Relaxed structures: amorphous As24Ge5Sb5Se66

A learned potential made each cell by melting and quenching, and DFT then relaxed it at 0 K.

A cell of the glass, with its volume free (As23Ge5Sb5Se64), relaxed in r2SCAN+rVV10:
97
Lattice="14.2073 0 0 0 14.2073 0 0 0 14.2073" pbc="T T T"
Se 11.382 4.169 0.007
Se 9.858 10.713 0.201
Se 7.702 11.644 0.48
Sb 4.434 11.782 0.488
Se 0.703 3.934 0.632
Se 6.29 5.714 0.945
Se 13.077 9.074 0.946
Se 1.847 11.848 0.855
Se 3.184 0.982 1.039
Se 9.326 1.296 1.073
Se 11.22 12.103 1.511
Se 13.101 6.822 1.574
As 9.21 3.597 1.975
Se 13.925 0.026 2.409
As 7.239 10.174 2.428
Se 6.517 14.148 2.445
Se 4.892 1.627 2.535
As 4.946 6.95 2.512
As 2.056 13.622 2.501
Se 4.859 10.508 2.742
As 1.77 5.906 2.85
Sb 13.873 10.392 3.137
Se 11.244 3.728 3.278
Se 10.081 8.176 3.266
Se 3.934 4.957 3.419
As 8.599 6.274 3.617
Se 11.426 11.193 3.676
Se 2.133 8.156 3.777
Se 7.808 3.087 3.968
Se 8.033 11.605 4.223
Se 6.532 7.419 4.277
Se 10.387 0.239 4.544
Se 0.289 4.987 4.545
As 5.999 12.857 4.46
As 13.696 0.948 4.647
Se 14.186 8.442 4.805
Se 1.863 1.384 4.927
Sb 9.965 2.703 5.325
As 9.594 8.6 5.605
Ge 1.355 3.445 5.981
Se 9.185 6.193 5.982
Se 4.769 2.501 6.064
Se 6.969 0.064 6.22
Se 13.592 13.268 6.17
Ge 11.278 13.686 6.603
As 4.384 8.231 6.73
Se 11.725 8.821 6.659
Se 3.39 12.999 6.654
Sb 12.321 6.252 6.891
Se 5.866 10.132 6.893
Se 3.337 4 7.18
Se 2.481 9.59 7.26
As 4.928 0.514 7.45
Se 13.734 3.177 7.506
Se 10.193 11.794 7.529
As 4.085 11.212 8.164
Se 10.966 1.052 8.352
As 6.569 5.857 8.58
Se 14.169 7.131 8.58
Se 10.936 5.69 9.016
Se 4.605 7.157 8.993
Se 1.378 0.732 9.204
Se 8.71 8.61 9.189
Se 7.703 2.51 9.303
Se 6.602 12.701 9.297
As 1.097 3.143 9.387
As 12.9 10.504 9.618
Se 5.779 3.836 9.69
Sb 10.078 13.195 9.75
As 12.683 6.701 10.424
Se 1.016 10.889 10.397
As 8.044 6.646 10.477
As 5.569 0.274 10.621
Se 1.796 8.737 10.841
Se 8.775 10.211 10.874
Se 6.546 10.96 10.912
Se 12.336 12.464 10.867
Se 13.565 3.516 11.067
Se 12.079 8.935 11.229
Ge 2.268 0.581 11.378
Se 10.601 1.654 11.63
Ge 8.278 2.116 11.627
Se 3.849 13.049 11.591
Se 6.28 7.491 11.827
Se 3.066 2.78 11.922
As 9.888 5.104 12.471
Se 6.982 0.362 12.569
Ge 0.824 2.782 12.786
Se 7.806 4.015 12.939
Se 0.566 0.43 13.058
As 1.909 9.168 13.219
Se 4.279 9.65 13.217
As 0.067 6.023 13.781
Se 2.32 6.887 13.923
Se 9.562 7.073 13.859
As 11.282 1.762 13.977
As 7.238 7.665 14.038

A cell of the glass, with its volume free (As25Ge5Sb5Se68), relaxed in r2SCAN+rVV10:
103
Lattice="14.4912 0 0 0 14.4912 0 0 0 14.4912" pbc="T T T"
Se 0.673 5.919 0.244
As 8.639 0.629 0.305
Se 6.261 8.614 0.499
As 4.573 4.57 0.59
Se 9.344 10.319 0.65
Se 2.179 11.031 0.771
Se 10.56 13.801 0.805
Se 5.277 2.289 0.949
As 11.648 9.661 0.978
Se 5.442 12.399 0.993
Se 11.021 3.109 1.386
Se 9.582 6.77 1.507
Se 2.257 14.219 1.579
Sb 13.668 3.127 1.766
Ge 7.723 5.4 2.033
Se 1.21 9.419 2.142
As 3.09 7.908 2.231
As 3.488 1.595 2.366
Se 2.117 3.429 2.387
As 3.51 12.272 2.39
Se 7.536 0.355 2.511
Se 12.458 11.329 2.546
As 7.311 12.479 2.575
Se 13.624 0.68 2.68
Sb 11.038 0.965 2.821
As 6.614 8.782 2.886
Se 8.438 3.552 3.306
Se 6.114 6.463 3.44
Se 13.12 7.668 3.416
Se 4.427 9.454 3.591
Se 2.08 6.525 3.892
Se 13.868 4.174 4.268
Se 9.85 8.924 4.35
Se 12.176 5.799 4.458
Ge 11.275 10.81 4.566
Se 6.132 12.427 4.703
As 4.366 1.268 4.761
Se 4.693 3.604 4.927
As 0.542 8.167 4.851
Se 9.929 12.744 4.936
Se 1.618 11.905 5.384
Sb 7.226 3.796 5.6
Se 2.16 1.114 5.707
Se 11.165 3.22 5.731
Se 7.832 1.293 6.041
Ge 8.028 11.766 5.987
Se 8.387 9.397 6.143
As 13.933 12.647 6.099
As 12.943 1.667 6.337
Se 12.808 10.516 6.368
Se 0.143 6.798 6.796
As 1.986 3.212 6.875
Ge 9.748 2.076 7.248
As 2.248 7.911 7.376
Sb 2.948 11.495 7.573
Sb 11.517 7.744 7.722
Se 11.441 0.593 7.99
Se 14.402 2.6 8.033
As 5.135 6.114 8.074
Se 5.507 8.52 8.181
Se 7.514 12.456 8.172
Se 4.628 0.816 8.426
Se 14.098 12.82 8.523
Se 9.105 7.282 8.665
Se 1.362 9.726 8.669
Se 1.818 13.567 8.694
Se 3.568 2.908 8.769
Se 8.783 3.505 8.897
Se 12.115 5.52 8.891
Se 2.846 6.144 8.911
As 9.525 11.367 9.244
Se 12.131 9.306 9.773
Se 6.195 5.748 10.205
As 10.27 6.021 10.332
Se 10.599 13.169 10.434
As 8.469 1.733 10.503
As 6.166 8.154 10.52
As 5.363 0.247 10.691
Se 3.681 11.879 10.921
Se 0.451 4.523 11.073
Se 0.372 6.878 11.171
Se 8.389 10.716 11.271
Se 6.342 2.351 11.403
Se 11.171 8.03 11.493
As 0.16 1.21 11.723
Se 11.638 3.194 11.734
Se 4.135 8.343 11.796
Se 3.482 0.879 12.057
Se 0.333 13.376 12.295
Se 12.359 1.01 12.398
Se 9.455 2.847 12.43
Se 4.821 10.475 12.479
As 9.695 12.298 12.543
As 2.73 13.181 12.732
Se 3.819 4.616 12.782
As 13.501 7.058 13.109
Ge 1.508 4.324 13.208
Se 14.43 9.307 13.2
Se 7.696 13.54 13.167
Se 12.555 10.688 13.484
Se 1.033 2.074 13.856
As 8.521 8.185 14.295
Se 6.897 4.867 14.351

A cell of the glass, with its volume free (As23Ge5Sb5Se64), relaxed in r2SCAN+rVV10:
97
Lattice="14.1886 0 0 0 14.1886 0 0 0 14.1886" pbc="T T T"
Se 10.504 3.189 0.017
Ge 4.352 10.897 0.028
Se 1.621 1.362 0.662
Se 3.816 8.7 0.773
Se 13.675 4.25 0.891
As 9.751 9.574 1.012
Se 10.775 7.402 1.066
As 1.778 3.601 1.441
As 6.06 4.507 1.422
Se 7.585 8.732 1.589
Se 5.63 12.181 1.554
Se 7.592 1.281 2.019
As 0.981 10.048 2.085
Se 0.33 7.755 2.164
Se 14.009 13.186 2.333
Se 5.646 2.461 2.605
Se 8.204 5.118 2.581
Se 11.216 2.217 2.945
Se 4.409 5.547 2.853
Se 13.125 11.066 2.919
As 6.652 10.51 2.976
Ge 8.916 2.914 3.144
Se 3.17 0.347 3.237
Se 8.532 12.015 3.204
Se 10.882 0.19 4.106
As 1.531 12.981 4.075
Sb 1.695 7.008 4.307
As 0.023 2.026 4.531
Se 4.828 13.737 4.742
Se 2.782 9.357 4.752
Se 9.666 10.791 4.869
Se 10.296 6.614 5.042
Se 6.428 7.964 4.963
Se 1.795 3.564 5.062
Sb 5.799 5.436 5.086
As 12.126 8.227 5.124
Se 8.53 2.881 5.461
As 8.896 0.535 5.609
Se 0.67 0.105 5.878
Se 12.746 3.16 6.078
Se 14.036 7.149 6.155
Ge 4.399 8.372 6.163
Se 3.832 6.116 6.759
Se 8.499 11.437 6.802
As 4.037 0.022 6.992
As 0.532 4.112 7.113
Se 4.149 2.482 7.161
Se 12.36 12.308 7.155
Se 11.32 8.937 7.288
As 10.187 6.792 7.483
Se 9.789 0.815 7.835
Se 7.882 7.589 7.809
Se 6.308 13.997 7.772
Se 5.042 9.846 7.902
Se 1.278 11.174 7.896
Ge 10.19 12.677 7.972
Se 6.876 3.665 8.292
Se 1.18 2.216 8.519
Se 12.321 4.45 9.142
Sb 13.253 11.013 9.229
As 5.174 2.337 9.355
Sb 3.041 10.298 9.591
As 6.094 12.363 9.578
As 13.282 2.226 9.718
Se 8.447 4.197 9.966
Se 7.968 8.021 10.121
Se 0.81 6.746 10.215
Se 9.918 11.867 10.199
Se 3.861 12.752 10.202
Se 3.891 4.149 10.33
Se 11.06 7.219 10.534
Se 13.55 13.122 10.917
Se 10.585 1.536 10.976
As 7.079 5.88 10.97
As 12.96 5.74 11.083
Se 3.795 7.352 11.384
Ge 11.271 13.478 11.391
Se 7.233 13.46 11.49
Se 0.23 2.913 11.712
As 11.517 9.18 11.957
Se 0.703 9.589 12.076
As 3.55 2.808 12.298
As 1.631 7.33 12.408
Se 5.791 10.248 12.424
Se 10.311 4.928 12.599
Se 5.918 2.484 12.789
Se 9.327 9.632 12.792
As 9.322 1.308 13.038
Se 5.754 0.151 13.056
Se 8.196 5.885 13.109
As 5.302 7.992 13.169
Se 2.53 12.338 13.721
Se 10.562 13.503 13.679
Se 3.11 4.649 13.822
Sb 13.33 1.965 13.896
Se 12.558 8.209 13.93
As 0.504 11.065 13.979

A cell of the glass, with its volume free (As25Ge5Sb5Se68), relaxed in r2SCAN+rVV10:
103
Lattice="14.5897 0 0 0 14.5897 0 0 0 14.5897" pbc="T T T"
Se 4.678 6.205 0.038
Se 11.089 10.945 0.174
Se 6.011 13.175 0.273
Se 0.134 11.708 0.431
Se 0.728 5.428 0.498
As 6.447 8.73 0.998
Se 10.213 12.839 1.421
Se 7.492 4.512 1.692
Se 3.601 10.786 1.704
Se 4.749 1.834 1.983
As 3.388 6.697 2.02
Se 7.73 10.473 2.02
Se 2.199 4.597 2.106
Se 8.585 0.986 2.174
Ge 1.314 10.554 2.164
Sb 4.32 13.671 2.225
Se 12.107 0.981 2.326
Se 0.464 8.354 2.528
As 13.956 2.455 2.75
As 10.312 2.573 2.74
Ge 6.84 2.481 2.792
Se 11.77 9.972 2.884
As 7.026 6.408 3.11
As 11.777 12.364 3.202
Se 0.894 0.652 3.281
Se 11.574 6.34 3.812
As 6.125 10.78 3.809
Se 4.803 6.145 3.953
Se 6.34 13.142 4.015
As 13.747 9.438 4.243
Se 0.506 11.441 4.225
As 9.673 7.798 4.432
As 4.134 2.86 4.804
Se 13.646 3.655 4.872
Se 10.194 12.661 5.017
Se 9.948 2.07 5.09
Se 6.519 2.735 5.14
Se 8.123 6.055 5.203
As 1.304 1.18 5.644
Se 7.63 10.05 5.649
Se 3.639 0.608 5.65
Ge 12.057 6.501 6.106
As 12.984 14.39 6.101
Ge 11.802 2.961 6.228
Se 14.407 6.789 6.514
Se 10.695 8.403 6.557
Se 11.874 12.332 6.632
Se 0.601 13.764 6.808
Se 3.717 4.195 6.867
As 5.726 9.358 6.993
Sb 7.302 12.729 7.209
Se 11.19 4.84 7.549
As 13.938 8.937 7.587
Se 1.673 9.721 7.763
Se 12.389 1.369 7.878
Se 5.116 11.472 7.972
Se 7.183 0.497 8.448
As 3.888 2.411 8.441
Se 7.297 8.326 8.541
Se 1.493 2.464 8.664
As 6.472 4.672 8.848
Se 8.828 11.954 9.218
As 0.008 5.831 9.444
Se 2.338 6.538 9.382
Se 5.7 6.857 9.469
As 9.135 14.292 9.708
Se 13.556 7.989 9.763
Se 2.213 8.828 9.848
Se 12.347 10.814 10.041
Se 1.083 0.623 10.103
Se 4.707 3.837 10.269
Se 8.117 4.346 10.675
Se 12.24 14.088 10.898
Se 9.008 6.485 11.036
Se 11.87 3.934 11.115
Se 4.847 14.38 11.174
As 6.601 1.435 11.342
Se 0.923 12.208 11.297
As 0.269 2.386 11.546
Sb 10.57 9.519 11.461
Se 6.693 9.43 11.614
As 13.225 12.077 11.919
Se 10.325 2.273 12.013
Se 14.414 5.906 12.016
Se 8.357 14.438 12.062
As 7.122 7.14 12.394
Se 2.342 2.927 12.653
Se 9.711 11.523 12.86
As 11.751 0.414 13.034
As 1.98 5.268 12.97
As 3.823 7.942 12.994
Se 12.393 8.695 13.189
Ge 4.748 0.102 13.536
Se 5.392 9.907 13.535
Se 13.846 1.413 13.589
Se 5.891 2.184 13.558
Sb 12.452 4.542 13.569
Sb 2.294 11.791 13.601
Se 1.813 8.783 13.66
Se 9.878 3.367 14.033
Se 11.286 6.862 14.136
Se 8.323 7.829 14.435
Se 2.555 14.467 14.412

A cell of the glass, with its volume free (As23Ge5Sb5Se64), relaxed in r2SCAN+rVV10:
97
Lattice="14.2885 0 0 0 14.2885 0 0 0 14.2885" pbc="T T T"
Se 9.089 3.048 0.095
As 6.068 10.129 0.139
Ge 8.032 0.908 0.24
Se 11.475 5.187 0.592
As 10.805 12.493 0.585
Ge 4.781 7.203 0.824
Se 3.558 0.056 1.081
Se 6.888 8.145 1.349
Se 2.663 3.287 1.387
As 13.743 5.549 1.442
As 12.114 8.694 1.442
As 0.844 10.288 1.375
As 11.069 2.964 1.473
Se 9.242 10.986 1.761
As 0.47 2.372 1.954
Se 7.07 0.132 2.257
Se 6.594 4.041 2.341
Se 12.984 10.768 2.364
Se 3.899 12.436 2.437
Se 10.902 14.132 2.388
Se 3.413 6.426 2.624
Se 13.534 7.397 2.923
Se 1.692 11.905 3.047
Se 9.514 6.624 3.153
Se 13.779 4.082 3.356
Sb 8.847 12.955 3.449
Se 1.118 0.882 3.735
Ge 8.433 4.559 3.714
Se 10.206 3.012 3.765
As 3.276 9.32 4.308
As 5.314 4.089 4.425
Se 4.622 7.303 4.469
Se 5.047 1.701 4.688
Se 8.231 9.73 4.848
As 9.221 7.544 5.328
Se 11.523 8.192 5.484
Se 4.799 10.851 5.51
As 12.124 0.353 5.579
Se 1.91 4.353 5.581
Ge 1.061 2.119 5.775
Se 7.297 4.689 5.783
Se 1.625 8.49 5.92
As 6.285 9.073 6.104
Se 9.779 0.928 6.193
Se 10.699 11.694 6.419
As 0.414 10.513 6.488
Se 13.133 2.256 6.641
Ge 4.272 2.049 6.893
Se 7.151 12.607 7.105
Se 3.634 4.324 7.235
Se 2.296 0.788 7.298
Se 12.485 13.006 7.328
As 11.086 9.477 7.448
Se 2.021 11.43 8.053
Se 7.095 9.509 8.339
Se 13.312 9.524 8.253
Se 10.76 3.778 8.4
As 3.371 9.495 8.446
Se 9.586 0.626 8.483
Se 5.937 1.629 8.486
As 5.548 13.539 8.744
Se 6.595 7.224 8.807
As 8.825 12.607 8.819
As 8.759 4.929 8.921
Se 4.818 10.649 10.042
Se 13.602 2.473 10.105
Se 1.894 8.549 10.126
Se 5.571 4.496 10.202
Se 2.869 6.429 10.399
Se 14.24 12.93 10.475
Se 7.165 13.378 10.5
As 9.898 6.558 10.633
As 11.451 3.399 10.677
Se 7.747 3.749 10.751
Se 10.413 8.958 10.928
Sb 11.914 13.709 11.037
Se 12.063 5.715 11.101
Sb 5.381 6.978 11.173
Se 3.573 13.838 11.583
Se 2.597 3.108 11.709
Se 3.269 11.496 11.671
Sb 13.951 10.613 11.952
Se 11.393 11.315 12.133
As 0.259 2.933 12.297
Se 7.334 9.972 12.348
Se 8.534 6.41 12.582
As 9.253 8.726 13.074
Se 0.427 0.765 13.262
Se 6.101 1.557 13.269
Se 9.206 13.56 13.285
Se 12.387 0.618 13.413
As 5.011 13.703 13.531
Sb 2.424 4.895 13.592
Se 5.009 5.25 13.736
Se 13.373 8.372 13.738
Se 3.92 9.038 13.866
Se 0.767 11.933 13.9

A cell of the glass, with its volume free (As25Ge5Sb5Se68), relaxed in r2SCAN+rVV10:
103
Lattice="14.506 0 0 0 14.506 0 0 0 14.506" pbc="T T T"
Se 1.268 2.05 0.375
Sb 9.286 1.233 0.763
Se 2.213 7.096 0.815
Se 5.261 9.551 0.899
Se 8.771 10.543 0.895
Sb 0.298 8.869 0.997
Se 6.945 2.297 1.137
Se 14.485 13.033 1.093
Se 7.851 12.532 1.643
As 1.22 5.11 1.774
As 12.631 11.629 1.803
Se 10.146 7.22 1.938
Se 2.846 11.901 1.952
Sb 5.414 11.786 2.409
Se 3.694 0.85 2.743
Se 13.686 6.081 2.673
Se 11.278 13.365 2.811
Se 12.235 2.498 2.93
As 8.336 8.407 3.026
As 9.662 5.325 3.433
Se 4.803 4.628 3.491
Se 5.525 14.264 3.653
As 4.655 7.054 3.833
Se 1.819 0.316 4.07
Se 2.26 7.475 4.141
Ge 13.061 4.361 4.181
Se 9.892 9.887 4.19
Se 0.339 11.369 4.163
As 2.463 12.473 4.239
Se 5.729 10.146 4.404
Se 7.753 2.707 4.596
Se 8.128 6.608 4.743
As 12.692 13.981 4.669
Se 11.36 1.538 4.909
Se 8.422 13.697 5.188
Se 11.249 5.414 5.287
Se 13.608 8.559 5.545
As 5.937 4.14 5.551
Se 0.305 3.717 5.658
Se 11.487 12.442 6.113
Se 5.097 7.288 6.233
Se 4.174 2.648 6.265
Se 8.968 9.897 6.319
Se 5.391 11.436 6.339
As 7.609 1.137 6.4
Ge 2.786 7.802 6.412
As 0.141 10.502 6.419
Ge 7.713 11.923 6.651
Se 2.411 10.053 7.14
As 11.798 8.29 7.164
Se 14.402 0.584 7.432
As 13.458 2.857 7.45
Se 9.6 1.284 7.784
Se 1.973 6.273 8.025
As 12.892 12.187 8.025
Se 3.547 13.606 8.034
Se 7.752 6.221 8.26
Se 12.781 6.487 8.441
Se 4.684 2.582 8.549
As 5.568 0.308 8.55
As 9.614 4.822 8.836
Se 12.152 10.028 8.864
As 0.316 7.721 8.967
Se 8.058 12.307 8.995
Se 0.503 3.548 9.19
Se 8.63 2.656 9.441
As 8.597 9.981 9.532
Ge 13.906 0.13 9.727
Se 11.804 13.566 9.935
Se 6.359 9.2 9.96
Se 0.754 12.761 10.323
As 2.907 13.849 10.375
Se 4.622 6.382 10.526
As 6.987 6.896 10.476
Se 14.029 2.23 10.903
Se 10.817 7.572 10.89
Se 5.723 0.476 10.972
Se 3.892 11.768 11.099
Se 10.137 5.33 11.166
Se 0.647 6.937 11.193
Se 9.439 10.806 11.654
Se 3.057 3.198 11.797
As 5.967 12.728 11.802
Sb 10.758 1.376 12.034
Se 6.987 3.716 11.961
As 13.869 8.754 12.148
Ge 4.847 4.714 12.189
As 9.947 8.766 12.858
Se 8.877 14.417 13.048
Se 1.074 10.038 13.336
Se 7.73 7.841 13.423
As 13.514 13.013 13.358
Se 3.069 14.288 13.58
Se 12.705 0.766 13.695
As 6.938 10.069 13.812
As 3.504 2.136 13.915
Se 10.308 3.24 13.909
Se 5.252 13.543 14.035
Se 13.115 7.491 14.052
Se 11.628 11.69 14.117
Se 0.289 4.086 14.312
Sb 7.475 4.486 14.401
Se 4.933 5.357 14.466
